Relaxed structures from a DFT study of the reaction O-H* + (O)2Zr(C5H5)(NMe2)* → (O)3Zr(C5H5)* + HNMe2 (later ligand exchange; following O-H* + ZrCp(NMe2)3 → O-Zr(C5H5)(NMe2)2* + HNMe2 and then O-H* + O-Zr(C5H5)(NMe2)2* → (O)2Zr(C5H5)(NMe2)* + HNMe2; the grafted Zr is bonded to three O of the surface) on hydroxylated monoclinic ZrO2(-111), with 4.5 bridging OH per nm²

They can include metastable forms and reference structures, such as a clean host or a free molecule. Learned potentials proposed many of the starting structures, and made any amorphous part.

A slab (C5H14O78Zr37), relaxed in r2SCAN+rVV10 with the first 45 atoms held:
134
Lattice="11.9703 0 0 -4.9808 11.1149 0 0 0 27.5" pbc="T T F"
H 0.136 2.003 6.001
H 6.455 5.707 6.001
H 0.808 9.414 6
H 7.439 2.71 6.131
H 1.79 6.416 6.131
H -3.862 10.115 6.135
O -0.314 2.757 6.399
O 6.005 6.461 6.4
O 0.357 10.167 6.4
O 7.946 3.331 6.665
O 2.297 7.037 6.664
O -3.355 10.739 6.665
O 10.665 0.424 7.316
O 5.014 4.129 7.315
O -0.636 7.834 7.316
O 4.15 0.677 7.63
O 8.146 0.699 7.563
Zr 9.684 2.355 7.648
O -1.501 4.382 7.631
O 2.496 4.404 7.561
Zr 4.033 6.059 7.648
O -3.154 8.109 7.562
O 4.819 8.087 7.63
Zr -1.617 9.764 7.648
Zr 3.741 2.632 8.046
Zr -1.91 6.337 8.046
Zr 4.411 10.042 8.046
Zr 6.226 0.108 8.101
Zr 0.575 3.813 8.1
Zr 6.894 7.518 8.101
O 1.75 2.014 8.175
O 8.07 5.719 8.178
O 2.42 9.424 8.178
Zr 0.501 0.4 8.405
Zr 6.821 4.106 8.405
Zr 1.17 7.811 8.405
O 5.89 2.14 8.743
O 0.24 5.845 8.743
O 6.559 9.55 8.743
O -0.659 2.231 9.026
O 5.661 5.936 9.027
O 0.01 9.641 9.027
O 8.57 3.07 9.241
O 2.919 6.775 9.241
O -2.731 10.48 9.24
O 3.791 3.02 9.982
O -1.857 6.705 10
O 4.472 10.421 9.98
O 6.666 0.183 10.293
O 1.037 3.924 10.316
O 7.357 7.589 10.329
O 0.238 0.301 10.545
O 6.569 4.03 10.537
O 0.904 7.714 10.538
Zr 5.555 2.031 10.839
Zr -0.096 5.738 10.855
Zr 6.23 9.437 10.854
O -1.408 4.17 11.014
O 4.927 7.871 11.031
O 4.244 0.465 11.059
Zr -0.254 2.33 11.127
Zr 0.37 9.736 11.144
Zr 6.044 6.026 11.166
Zr 8.624 3.543 11.288
Zr 2.977 7.276 11.258
Zr -2.693 10.969 11.286
O 9.767 1.725 11.447
O 4.083 5.464 11.424
O -1.581 9.121 11.401
Zr 8.417 0.172 11.545
Zr 2.773 3.867 11.595
Zr -2.881 7.55 11.611
O 1.794 1.873 11.866
O 8.105 5.551 11.921
O 2.419 9.293 11.862
O 7.293 1.988 12.054
O 1.673 5.74 12.145
O -4.016 9.376 12.133
O 4.58 2.993 12.403
O 5.182 10.29 12.433
O -1.112 6.589 12.473
O -0.158 2.934 13.098
O 6.096 6.432 13.223
O 0.39 10.114 13.188
O -2.345 11.018 13.417
O 8.894 3.606 13.483
O 3.398 7.516 13.468
O 8.107 0.051 13.622
O 2.469 3.759 13.686
O -3.248 7.415 13.733
Zr 2.089 9.232 14.002
Zr 1.486 1.833 14.134
Zr 7.877 5.414 14.081
O 0.213 0.156 14.194
Zr 2.144 5.813 14.34
O 0.943 7.593 14.321
Zr -3.595 9.475 14.337
O 5.674 1.391 14.428
Zr 7.685 2.003 14.386
Zr 4.576 3.209 14.364
Zr -1.072 6.946 14.42
Zr 5.239 10.762 14.361
O 6.613 3.817 14.632
Zr -1.116 3.519 14.718
O 0.245 5.246 14.837
O 4.2 5.216 14.786
Zr 5.029 7.172 14.78
O -1.526 8.894 14.829
O 6.314 8.912 14.792
Zr -0.737 10.94 14.77
O 9.817 1.623 14.88
O 3.317 1.762 15.166
O -2.293 5.374 15.154
O 3.741 9.603 15.526
O 0.391 2.567 15.606
O 6.722 6.292 15.801
O 1.015 10.076 15.753
O 3.106 6.879 16.048
O -2.762 10.547 16.028
H 1.768 0.183 16.434
O 7.627 1.367 16.353
H 6.509 5.533 16.356
H 2.662 7.62 16.47
Zr 2.557 10.653 16.853
H 3.978 8.251 18.533
H 1.293 8.222 18.581
C 1.926 9.071 18.797
C 3.337 9.088 18.773
C 1.478 10.372 19.138
C 3.765 10.399 19.104
H 0.447 10.681 19.234
H 4.789 10.736 19.167
C 7.597 0.073 19.342
H 7.59 1.121 19.599

A slab (C5H14O78Zr37), relaxed in r2SCAN+rVV10 with the first 45 atoms held:
134
Lattice="11.9703 0 0 -4.9808 11.1149 0 0 0 27.5" pbc="T T F"
H 0.136 2.003 6.001
H 6.455 5.707 6.001
H 0.808 9.414 6
H 7.439 2.71 6.131
H 1.79 6.416 6.131
H -3.862 10.115 6.135
O -0.314 2.757 6.399
O 6.005 6.461 6.4
O 0.357 10.167 6.4
O 7.946 3.331 6.665
O 2.297 7.037 6.664
O -3.355 10.739 6.665
O 10.665 0.424 7.316
O 5.014 4.129 7.315
O -0.636 7.834 7.316
O 4.15 0.677 7.63
O 8.146 0.699 7.563
Zr 9.684 2.355 7.648
O -1.501 4.382 7.631
O 2.496 4.404 7.561
Zr 4.033 6.059 7.648
O -3.154 8.109 7.562
O 4.819 8.087 7.63
Zr -1.617 9.764 7.648
Zr 3.741 2.632 8.046
Zr -1.91 6.337 8.046
Zr 4.411 10.042 8.046
Zr 6.226 0.108 8.101
Zr 0.575 3.813 8.1
Zr 6.894 7.518 8.101
O 1.75 2.014 8.175
O 8.07 5.719 8.178
O 2.42 9.424 8.178
Zr 0.501 0.4 8.405
Zr 6.821 4.106 8.405
Zr 1.17 7.811 8.405
O 5.89 2.14 8.743
O 0.24 5.845 8.743
O 6.559 9.55 8.743
O -0.659 2.231 9.026
O 5.661 5.936 9.027
O 0.01 9.641 9.027
O 8.57 3.07 9.241
O 2.919 6.775 9.241
O -2.731 10.48 9.24
O 3.791 3.021 9.982
O -1.857 6.706 10
O 4.472 10.421 9.98
O 6.666 0.183 10.293
O 1.037 3.923 10.316
O 7.357 7.589 10.328
O 0.238 0.301 10.546
O 6.569 4.03 10.537
O 0.904 7.715 10.539
Zr 5.554 2.031 10.838
Zr -0.096 5.738 10.855
Zr 6.23 9.437 10.854
O -1.408 4.17 11.014
O 4.927 7.871 11.03
O 4.243 0.465 11.06
Zr -0.253 2.33 11.127
Zr 0.37 9.736 11.144
Zr 6.044 6.026 11.165
Zr 8.624 3.544 11.288
Zr 2.977 7.277 11.259
Zr -2.693 10.969 11.287
O 9.767 1.725 11.447
O 4.083 5.465 11.424
O -1.581 9.121 11.402
Zr 8.418 0.171 11.545
Zr 2.773 3.867 11.594
Zr -2.881 7.55 11.611
O 1.794 1.873 11.866
O 8.105 5.552 11.921
O 2.418 9.293 11.863
O 7.293 1.988 12.054
O 1.674 5.74 12.144
O -4.016 9.376 12.132
O 4.58 2.994 12.402
O 5.182 10.29 12.434
O -1.112 6.589 12.473
O -0.158 2.934 13.097
O 6.096 6.434 13.223
O 0.39 10.114 13.19
O -2.346 11.018 13.418
O 8.895 3.607 13.482
O 3.399 7.519 13.468
O 8.107 0.05 13.623
O 2.47 3.758 13.686
O -3.248 7.416 13.733
Zr 2.088 9.233 14.005
Zr 1.486 1.832 14.134
Zr 7.878 5.414 14.081
O 0.211 0.156 14.192
Zr 2.142 5.813 14.337
O 0.942 7.594 14.318
Zr -3.596 9.476 14.338
O 5.673 1.391 14.425
Zr 7.685 2.004 14.381
Zr 4.575 3.209 14.363
Zr -1.073 6.947 14.42
Zr 5.238 10.761 14.362
O 6.612 3.817 14.628
Zr -1.116 3.519 14.719
O 0.244 5.246 14.835
O 4.199 5.215 14.79
Zr 5.029 7.17 14.78
O -1.527 8.895 14.83
O 6.312 8.913 14.794
Zr -0.736 10.941 14.77
O 9.816 1.623 14.88
O 3.317 1.762 15.167
O -2.294 5.374 15.155
O 3.74 9.608 15.533
O 0.391 2.567 15.606
O 6.724 6.292 15.8
O 1.015 10.076 15.757
O 3.097 6.879 16.043
O -2.769 10.546 16.029
O 7.622 1.374 16.347
H 1.761 0.181 16.436
H 6.514 5.537 16.361
H 2.645 7.626 16.447
Zr 2.557 10.663 16.857
H 3.053 7.925 18.577
C 2.852 8.964 18.8
H 0.626 9.052 18.859
H 4.899 9.837 18.932
C 1.578 9.554 18.957
C 3.828 9.973 18.991
C 8.138 0.069 19.284
C 1.766 10.928 19.255
H 5.966 0.539 19.424
H 8.601 1.027 19.464

A slab (C5H14O78Zr37), relaxed in r2SCAN+rVV10 with the first 45 atoms held:
134
Lattice="11.9703 0 0 -4.9808 11.1149 0 0 0 27.5" pbc="T T F"
H 0.136 2.003 6.001
H 6.455 5.707 6.001
H 0.808 9.414 6
H 7.439 2.71 6.131
H 1.79 6.416 6.131
H -3.862 10.115 6.135
O -0.314 2.757 6.399
O 6.005 6.461 6.4
O 0.357 10.167 6.4
O 7.946 3.331 6.665
O 2.297 7.037 6.664
O -3.355 10.739 6.665
O 10.665 0.424 7.316
O 5.014 4.129 7.315
O -0.636 7.834 7.316
O 4.15 0.677 7.63
O 8.146 0.699 7.563
Zr 9.684 2.355 7.648
O -1.501 4.382 7.631
O 2.496 4.404 7.561
Zr 4.033 6.059 7.648
O -3.154 8.109 7.562
O 4.819 8.087 7.63
Zr -1.617 9.764 7.648
Zr 3.741 2.632 8.046
Zr -1.91 6.337 8.046
Zr 4.411 10.042 8.046
Zr 6.226 0.108 8.101
Zr 0.575 3.813 8.1
Zr 6.894 7.518 8.101
O 1.75 2.014 8.175
O 8.07 5.719 8.178
O 2.42 9.424 8.178
Zr 0.501 0.4 8.405
Zr 6.821 4.106 8.405
Zr 1.17 7.811 8.405
O 5.89 2.14 8.743
O 0.24 5.845 8.743
O 6.559 9.55 8.743
O -0.659 2.231 9.026
O 5.661 5.936 9.027
O 0.01 9.641 9.027
O 8.57 3.07 9.241
O 2.919 6.775 9.241
O -2.731 10.48 9.24
O 3.791 3.02 9.982
O -1.857 6.705 10
O 4.472 10.42 9.98
O 6.666 0.183 10.293
O 1.037 3.924 10.316
O 7.358 7.589 10.329
O 0.238 0.301 10.545
O 6.569 4.03 10.537
O 0.904 7.714 10.538
Zr 5.554 2.031 10.838
Zr -0.096 5.738 10.854
Zr 6.23 9.437 10.854
O -1.408 4.17 11.015
O 4.927 7.871 11.031
O 4.243 0.465 11.059
Zr -0.254 2.33 11.127
Zr 0.37 9.736 11.144
Zr 6.044 6.026 11.166
Zr 8.624 3.543 11.288
Zr 2.977 7.276 11.258
Zr -2.693 10.969 11.286
O 9.767 1.725 11.446
O 4.082 5.464 11.423
O -1.582 9.121 11.401
Zr 8.417 0.172 11.545
Zr 2.773 3.867 11.594
Zr -2.881 7.55 11.611
O 1.794 1.873 11.865
O 8.105 5.551 11.921
O 2.418 9.293 11.862
O 7.293 1.988 12.054
O 1.673 5.74 12.145
O -4.016 9.376 12.134
O 4.58 2.993 12.402
O 5.183 10.291 12.434
O -1.111 6.589 12.473
O -0.159 2.931 13.098
O 6.096 6.432 13.222
O 0.389 10.112 13.188
O -2.346 11.019 13.416
O 8.894 3.606 13.483
O 3.397 7.517 13.467
O 8.107 0.051 13.622
O 2.469 3.758 13.685
O -3.249 7.414 13.732
Zr 2.088 9.232 14.002
Zr 1.485 1.833 14.134
Zr 7.877 5.413 14.081
O 0.213 0.154 14.198
Zr 2.144 5.813 14.339
O 0.943 7.592 14.324
Zr -3.594 9.475 14.336
O 5.673 1.39 14.427
Zr 7.684 2.002 14.386
Zr 4.575 3.209 14.363
Zr -1.072 6.945 14.42
Zr 5.238 10.761 14.362
O 6.612 3.816 14.632
Zr -1.116 3.518 14.719
O 0.245 5.245 14.835
O 4.198 5.215 14.785
Zr 5.028 7.171 14.78
O -1.527 8.894 14.826
O 6.313 8.911 14.793
Zr -0.738 10.941 14.77
O 9.817 1.622 14.88
O 3.316 1.762 15.167
O -2.293 5.373 15.154
O 3.74 9.604 15.526
O 0.391 2.568 15.606
O 6.722 6.292 15.801
O 1.013 10.076 15.751
O 3.112 6.879 16.048
O -2.754 10.548 16.028
H 1.78 0.185 16.435
O 7.626 1.367 16.352
H 6.511 5.535 16.359
H 2.672 7.623 16.473
Zr 2.554 10.653 16.853
H 4.076 8.328 18.548
H 1.398 8.139 18.551
C 1.976 9.024 18.778
C 3.384 9.125 18.779
C 1.446 10.295 19.116
C 3.728 10.457 19.123
H 0.397 10.542 19.195
H 4.73 10.854 19.205
C 7.511 0.061 19.343
H 7.438 1.106 19.605

A slab (C5H14O78Zr37), relaxed in r2SCAN+rVV10 with the first 45 atoms held:
134
Lattice="11.9703 0 0 -4.9808 11.1149 0 0 0 27.5" pbc="T T F"
H 0.136 2.003 6.001
H 6.455 5.707 6.001
H 0.808 9.414 6
H 7.439 2.71 6.131
H 1.79 6.416 6.131
H -3.862 10.115 6.135
O -0.314 2.757 6.399
O 6.005 6.461 6.4
O 0.357 10.167 6.4
O 7.946 3.331 6.665
O 2.297 7.037 6.664
O -3.355 10.739 6.665
O 10.665 0.424 7.316
O 5.014 4.129 7.315
O -0.636 7.834 7.316
O 4.15 0.677 7.63
O 8.146 0.699 7.563
Zr 9.684 2.355 7.648
O -1.501 4.382 7.631
O 2.496 4.404 7.561
Zr 4.033 6.059 7.648
O -3.154 8.109 7.562
O 4.819 8.087 7.63
Zr -1.617 9.764 7.648
Zr 3.741 2.632 8.046
Zr -1.91 6.337 8.046
Zr 4.411 10.042 8.046
Zr 6.226 0.108 8.101
Zr 0.575 3.813 8.1
Zr 6.894 7.518 8.101
O 1.75 2.014 8.175
O 8.07 5.719 8.178
O 2.42 9.424 8.178
Zr 0.501 0.4 8.405
Zr 6.821 4.106 8.405
Zr 1.17 7.811 8.405
O 5.89 2.14 8.743
O 0.24 5.845 8.743
O 6.559 9.55 8.743
O -0.659 2.231 9.026
O 5.661 5.936 9.027
O 0.01 9.641 9.027
O 8.57 3.07 9.241
O 2.919 6.775 9.241
O -2.731 10.48 9.24
O 3.791 3.02 9.982
O -1.857 6.705 10
O 4.472 10.421 9.98
O 6.666 0.183 10.294
O 1.037 3.923 10.316
O 7.357 7.588 10.329
O 0.238 0.302 10.546
O 6.569 4.03 10.538
O 0.904 7.714 10.539
Zr 5.555 2.031 10.839
Zr -0.096 5.738 10.855
Zr 6.23 9.437 10.854
O -1.408 4.17 11.015
O 4.927 7.872 11.031
O 4.243 0.466 11.059
Zr -0.253 2.33 11.127
Zr 0.37 9.737 11.144
Zr 6.044 6.026 11.166
Zr 8.624 3.543 11.288
Zr 2.977 7.276 11.258
Zr -2.693 10.969 11.286
O 9.768 1.726 11.447
O 4.083 5.465 11.423
O -1.582 9.121 11.401
Zr 8.418 0.172 11.545
Zr 2.773 3.867 11.594
Zr -2.881 7.55 11.611
O 1.794 1.874 11.866
O 8.105 5.551 11.921
O 2.418 9.293 11.863
O 7.293 1.987 12.055
O 1.673 5.74 12.145
O -4.016 9.376 12.133
O 4.58 2.994 12.403
O 5.183 10.291 12.434
O -1.112 6.588 12.473
O -0.158 2.933 13.098
O 6.096 6.432 13.223
O 0.389 10.113 13.188
O -2.346 11.019 13.416
O 8.894 3.606 13.483
O 3.397 7.517 13.468
O 8.108 0.05 13.623
O 2.469 3.759 13.686
O -3.25 7.415 13.733
Zr 2.088 9.231 14.002
Zr 1.486 1.834 14.134
Zr 7.877 5.414 14.081
O 0.213 0.155 14.196
Zr 2.144 5.814 14.339
O 0.942 7.593 14.321
Zr -3.595 9.476 14.337
O 5.674 1.391 14.428
Zr 7.685 2.002 14.387
Zr 4.576 3.21 14.364
Zr -1.073 6.946 14.42
Zr 5.238 10.762 14.361
O 6.612 3.817 14.633
Zr -1.116 3.519 14.719
O 0.245 5.246 14.837
O 4.198 5.216 14.787
Zr 5.029 7.172 14.781
O -1.527 8.894 14.826
O 6.313 8.912 14.794
Zr -0.737 10.941 14.769
O 9.817 1.623 14.88
O 3.317 1.763 15.166
O -2.294 5.374 15.154
O 3.742 9.604 15.528
O 0.392 2.568 15.606
O 6.721 6.292 15.802
O 1.014 10.076 15.752
O 3.107 6.88 16.048
O -2.756 10.548 16.028
H 1.779 0.186 16.433
O 7.626 1.364 16.354
H 6.508 5.533 16.356
H 2.665 7.621 16.475
Zr 2.555 10.651 16.854
H 3.992 8.259 18.546
H 1.309 8.189 18.562
C 1.926 9.048 18.786
C 3.337 9.086 18.778
C 1.455 10.341 19.126
C 3.741 10.401 19.12
H 0.418 10.633 19.214
H 4.76 10.753 19.2
C 7.559 0.058 19.347
H 7.534 1.104 19.611
